Relaxed crystal structures

MgSn2WO6 (R3), relaxed in r2SCAN:
{"group": "R3", "cell": {"a": 5.128, "c": 21.682}, "sites": [["Sn", "3a", 0, 0, 0.397], ["Sn", "3a", 0, 0, 0.6012], ["W", "3a", 0, 0, 0.1659], ["Mg", "3a", 0, 0, 0.8322], ["O", "9b", 0.3134, 0.0057, 0.2153], ["O", "9b", 0.3126, 0.3076, 0.1163]]}

Ba2SnWO6 (R-3), relaxed in r2SCAN:
{"group": "R-3", "cell": {"a": 6.137, "c": 14.485}, "sites": [["Ba", "6c", 0, 0, 0.2518], ["Sn", "3a", 0, 0, 0], ["W", "3b", 0, 0, 0.5], ["O", "18f", 0.2536, 0.8743, 0.0898]]}

SnTa2O6 (P-31m), relaxed in r2SCAN:
{"group": "P-31m", "cell": {"a": 5.316, "c": 5.175}, "sites": [["Sn", "1a", 0, 0, 0], ["Ta", "2d", "1/3", "2/3", 0.5], ["O", "6k", 0.3793, 0, 0.289]]}

AlSn2NbO6 (R3), relaxed in r2SCAN:
{"group": "R3", "cell": {"a": 5.058, "c": 21.859}, "sites": [["Sn", "3a", 0, 0, 0.398], ["Sn", "3a", 0, 0, 0.5998], ["Nb", "3a", 0, 0, 0.1658], ["Al", "3a", 0, 0, 0.8319], ["O", "9b", 0.3453, 0.0285, 0.2139], ["O", "9b", 0.3445, 0.3164, 0.1171]]}

TiSnO3 (P-31c), relaxed in r2SCAN:
{"group": "P-31c", "cell": {"a": 5.075, "c": 14.467}, "sites": [["Ti", "2a", 0, 0, 0.25], ["Ti", "2d", "2/3", "1/3", 0.25], ["Sn", "4f", "1/3", "2/3", 0.4017], ["O", "12i", 0.3332, 0.0218, 0.3236]]}

TiSnO3 (P6322), relaxed in r2SCAN:
{"group": "P6_322", "cell": {"a": 5.075, "c": 14.425}, "sites": [["Ti", "2b", 0, 0, 0.25], ["Ti", "2d", "2/3", "1/3", 0.25], ["Sn", "4f", "1/3", "2/3", 0.4021], ["O", "12i", 0.3332, 0.0218, 0.3238]]}

TiSnO3 (I4/m), relaxed in r2SCAN:
{"group": "I4/m", "cell": {"a": 12.411, "c": 3.738}, "sites": [["Sn", "8h", 0.1775, 0.1371, 0.5], ["Ti", "8h", 0.4623, 0.143, 0.5], ["O", "8h", 0.4778, 0.1052, 0], ["O", "8h", 0.3312, 0.209, 0.5], ["O", "8h", 0.5531, 0.2559, 0.5]]}
